Relaxed crystal structures

GaSiHSe (Pnma), relaxed in r2SCAN:
{"group": "Pnma", "cell": {"a": 15.685, "b": 3.846, "c": 5.259}, "sites": [["Ga", "4c", 0.1764, 0.25, 0.1252], ["Se", "4c", 0.1838, 0.75, 0.4222], ["Si", "4c", 0.0366, 0.25, 0.9344], ["H", "4c", 0.0399, 0.25, 0.6519]]}

GaSiHS (Pnma), relaxed in r2SCAN:
{"group": "Pnma", "cell": {"a": 15.553, "b": 3.75, "c": 5.015}, "sites": [["Ga", "4c", 0.1786, 0.25, 0.1291], ["S", "4c", 0.1899, 0.75, 0.4132], ["Si", "4c", 0.0379, 0.25, 0.9306], ["H", "4c", 0.0416, 0.25, 0.6348]]}

GaSi4H3Se (P21/m), relaxed in r2SCAN:
{"group": "P2_1/m", "cell": {"a": 13.366, "b": 3.846, "c": 10.555, "beta": 127.63}, "sites": [["Si", "2e", 0.0631, 0.25, 0.0489], ["Si", "2e", 0.3256, 0.75, 0.0684], ["Si", "2e", 0.5622, 0.25, 0.0369], ["Si", "2e", 0.8013, 0.75, 0.022], ["H", "2e", 0.14, 0.25, 0.2267], ["H", "2e", 0.6575, 0.25, 0.2149], ["H", "2e", 0.8833, 0.75, 0.2007], ["Ga", "2e", 0.4697, 0.75, 0.3539], ["Se", "2e", 0.6155, 0.25, 0.4908]]}

AlSi3C3N (Pmn21), relaxed in r2SCAN:
{"group": "Pmn2_1", "cell": {"a": 3.082, "b": 24.647, "c": 4.364}, "sites": [["Al", "2a", 0, 0.0317, 0.025], ["Al", "2a", 0, 0.9055, 0.014], ["N", "2a", 0, 0.0951, 0.7734], ["N", "2a", 0, 0.9696, 0.7743], ["Si", "2a", 0, 0.1571, -0.0026], ["Si", "2a", 0, 0.2812, -0.0122], ["Si", "2a", 0, 0.4063, -0.0123], ["Si", "2a", 0, 0.5312, -0.0123], ["Si", "2a", 0, 0.6561, -0.0125], ["Si", "2a", 0, 0.781, -0.013], ["C", "2a", 0, 0.2183, 0.7371], ["C", "2a", 0, 0.3437, 0.7375], ["C", "2a", 0, 0.4687, 0.7376], ["C", "2a", 0, 0.5936, 0.7376], ["C", "2a", 0, 0.7184, 0.7378], ["C", "2a", 0, 0.8426, 0.7364]]}

AlSiCN (Pmn21), relaxed in r2SCAN:
{"group": "Pmn2_1", "cell": {"a": 3.084, "b": 24.667, "c": 4.368}, "sites": [["Al", "2a", 0, 0.0315, 0.0245], ["Al", "2a", 0, 0.1569, 0.025], ["Al", "2a", 0, 0.7802, 0.014], ["Al", "2a", 0, 0.9062, 0.0244], ["N", "2a", 0, 0.0943, 0.7746], ["N", "2a", 0, 0.2202, 0.7734], ["N", "2a", 0, 0.844, 0.7743], ["N", "2a", 0, 0.9689, 0.7747], ["Si", "2a", 0, 0.2822, 0.9974], ["Si", "2a", 0, 0.4062, 0.9877], ["Si", "2a", 0, 0.5311, 0.9874], ["Si", "2a", 0, 0.6558, 0.9869], ["C", "2a", 0, 0.3433, 0.7369], ["C", "2a", 0, 0.4686, 0.7373], ["C", "2a", 0, 0.5933, 0.7377], ["C", "2a", 0, 0.7174, 0.7362]]}

AlSiCN (Pca21), relaxed in r2SCAN:
{"group": "Pca2_1", "cell": {"a": 5.349, "b": 18.527, "c": 5.027}, "sites": [["Al", "4a", 0.585, 0.0415, 0.007], ["Al", "4a", 0.087, 0.126, 0.0073], ["Al", "4a", 0.5836, 0.2101, 0.0018], ["Si", "4a", 0.0842, 0.2933, 0.9914], ["Si", "4a", 0.58, 0.3757, 0.9867], ["Si", "4a", 0.0819, 0.4582, 0.9876], ["N", "4a", 0.581, 0.0424, 0.3863], ["N", "4a", 0.0794, 0.1249, 0.3859], ["N", "4a", 0.5757, 0.2112, 0.3853], ["C", "4a", 0.0909, 0.2944, 0.3616], ["C", "4a", 0.5872, 0.3747, 0.3635], ["C", "4a", 0.0852, 0.4591, 0.3641]]}

AlSiCN (Pmm2), relaxed in r2SCAN:
{"group": "Pmm2", "cell": {"a": 3.084, "b": 21.581, "c": 4.368}, "sites": [["Al", "1a", 0, 0, 0.0245], ["Al", "2h", 0.5, 0.0715, 0.5243], ["Al", "2g", 0, 0.1434, 0.0249], ["Al", "2h", 0.5, 0.2154, 0.5138], ["N", "1c", 0.5, 0, 0.2746], ["N", "2g", 0, 0.0718, 0.7745], ["N", "2h", 0.5, 0.1425, 0.2742], ["N", "2g", 0, 0.2159, 0.7733], ["Si", "2g", 0, 0.2867, 0.9973], ["Si", "2h", 0.5, 0.3575, 0.4867], ["Si", "2g", 0, 0.4286, 0.9877], ["Si", "1d", 0.5, 0.5, 0.487], ["C", "2h", 0.5, 0.2872, 0.2361], ["C", "2g", 0, 0.3567, 0.7368], ["C", "2h", 0.5, 0.4289, 0.2376], ["C", "1b", 0, 0.5, 0.737]]}

AlSiCN (Pmn21), relaxed in r2SCAN:
{"group": "Pmn2_1", "cell": {"a": 3.084, "b": 18.494, "c": 4.37}, "sites": [["Al", "2a", 0, 0.0414, 0.0245], ["Al", "2a", 0, 0.2096, 0.0139], ["Al", "2a", 0, 0.8743, 0.0248], ["N", "2a", 0, 0.1244, 0.7742], ["N", "2a", 0, 0.7899, 0.7732], ["N", "2a", 0, 0.9577, 0.7745], ["Si", "2a", 0, 0.3754, 0.9867], ["Si", "2a", 0, 0.5419, 0.9872], ["Si", "2a", 0, 0.7073, 0.9971], ["C", "2a", 0, 0.2933, 0.7359], ["C", "2a", 0, 0.4589, 0.7373], ["C", "2a", 0, 0.6258, 0.7367]]}
